Relaxed structures: CdS/ZnSe0.5Te0.5 on ZnSe0.5Te0.5(001)

Each layer is strained to the substrate's lattice, and an alloy is one quasirandom cell.

Bulk CdS, strained in its (001) plane (CdS), relaxed in r2SCAN+rVV10:
{"group": "I-4m2", "cell": {"a": 4.149, "c": 5.859}, "sites": [["Cd", "2a", 0, 0, 0], ["S", "2d", 0, 0.5, 0.75]]}

Bulk ZnSe0.5Te0.5, strained in its (001) plane (8 Se, 8 Te and 16 Zn atoms), relaxed in r2SCAN+rVV10:
32
Lattice="8.2972 0 0 0 8.2972 0 0 0 11.7172" pbc="T T T"
Zn 8.202 4.053 0.738
Zn 8.28 0.085 0.843
Zn 4.282 4.149 0.847
Zn 4.133 0.018 0.949
Te 2.055 4.125 2.243
Se 2.029 0.032 2.257
Se 6.245 0.031 2.251
Se 6.273 4.114 2.267
Zn 6.313 6.233 3.565
Zn 2.069 1.984 3.748
Zn 6.242 2.058 3.667
Zn 1.977 6.323 3.67
Se 4.183 2.022 5.055
Se 8.272 2.05 5.07
Te 4.178 6.24 5.082
Se 8.259 6.268 5.066
Zn 8.282 4.161 6.372
Zn 8.21 0.017 6.477
Zn 4.154 4.012 6.476
Zn 4.245 0.094 6.584
Te 2.046 0.023 8.008
Se 6.262 0.054 7.988
Te 2.037 4.1 7.994
Te 6.252 4.125 8.006
Zn 6.234 6.351 9.4
Zn 6.313 1.982 9.527
Zn 2.095 6.203 9.523
Zn 1.942 2.063 9.635
Te 4.165 2.049 11.036
Te 4.2 6.263 11.045
Te 8.271 6.25 11.031
Se 8.245 2.035 11.054

A superlattice of the two layers (24 Cd, 24 S, 14 Se, 10 Te and 24 Zn atoms), relaxed in r2SCAN:
96
Lattice="8.2972 0 0 0 8.2972 0 0 0 35.1553" pbc="T T T"
Cd 0.002 4.138 0.622
Cd 8.282 0.001 0.664
Cd 4.172 0.066 0.745
Cd 4.15 4.067 0.704
S 2.056 0.01 2.163
S 6.25 0.009 2.201
S 2.053 4.125 2.15
S 6.248 4.126 2.154
Cd 2.075 6.212 3.62
Cd 6.228 6.201 3.636
Cd 2.057 2.071 3.66
Cd 6.244 2.083 3.673
S 4.147 2.072 5.118
S 0.007 6.214 5.115
S 4.147 6.214 5.106
S 0.005 2.072 5.157
Cd 4.149 4.147 6.596
Cd 0.001 4.156 6.613
Cd 0.001 8.278 6.607
Cd 4.151 8.288 6.59
S 2.08 4.147 8.078
S 6.219 4.147 8.081
S 2.08 8.292 8.076
S 6.22 8.291 8.079
Cd 2.074 2.072 9.551
Cd 6.222 2.07 9.558
Cd 2.074 6.219 9.554
Cd 6.223 6.22 9.561
S 0.003 2.078 11.034
S 4.144 2.078 11.033
S 0.003 6.217 11.035
S 4.144 6.217 11.03
Cd 0.017 0 12.505
Cd 0.002 4.148 12.523
Cd 4.141 4.15 12.516
Cd 4.13 8.294 12.497
S 6.218 8.293 13.947
S 2.075 4.156 14.006
S 6.217 4.156 13.99
S 2.077 8.294 14.001
Cd 6.2 2.055 15.426
Cd 6.219 6.247 15.448
Cd 2.089 2.077 15.474
Cd 2.075 6.225 15.495
S 8.273 2.063 16.906
S 8.275 6.242 16.946
S 4.167 2.073 16.959
S 4.168 6.253 16.962
Zn 8.28 0.025 18.142
Zn 8.216 4.13 18.088
Zn 4.231 4.169 18.134
Zn 4.148 0.018 18.188
Se 2.049 0.031 19.528
Se 6.236 0.018 19.527
Se 6.243 4.137 19.548
Te 2.057 4.148 19.579
Zn 6.236 2.06 20.927
Zn 6.303 6.239 20.867
Zn 2.064 1.977 21.038
Zn 1.989 6.354 20.978
Se 4.184 2.022 22.348
Se 8.261 2.053 22.356
Te 4.18 6.249 22.401
Se 8.259 6.277 22.363
Zn 8.282 4.166 23.674
Zn 8.207 0.024 23.781
Zn 4.154 4.013 23.778
Zn 4.249 0.103 23.894
Te 2.045 0.026 25.319
Se 6.264 0.054 25.306
Te 2.038 4.098 25.306
Te 6.252 4.129 25.317
Zn 6.238 6.353 26.731
Zn 6.316 1.985 26.842
Zn 2.092 6.203 26.84
Zn 1.949 2.06 26.955
Te 4.172 2.046 28.369
Se 8.246 2.034 28.381
Te 4.198 6.263 28.376
Te 8.274 6.251 28.366
Zn 8.2 4.049 29.797
Zn 8.279 0.088 29.906
Zn 4.287 4.149 29.903
Zn 4.134 0.015 30.012
Se 2.028 0.037 31.329
Se 6.248 0.026 31.331
Te 2.056 4.116 31.292
Se 6.276 4.11 31.34
Zn 6.327 6.227 32.656
Zn 1.951 6.307 32.717
Zn 2.084 1.994 32.833
Zn 6.24 2.053 32.761
Se 4.178 2.047 34.146
Te 4.157 6.234 34.131
Se 8.29 2.049 34.155
Se 8.273 6.239 34.154
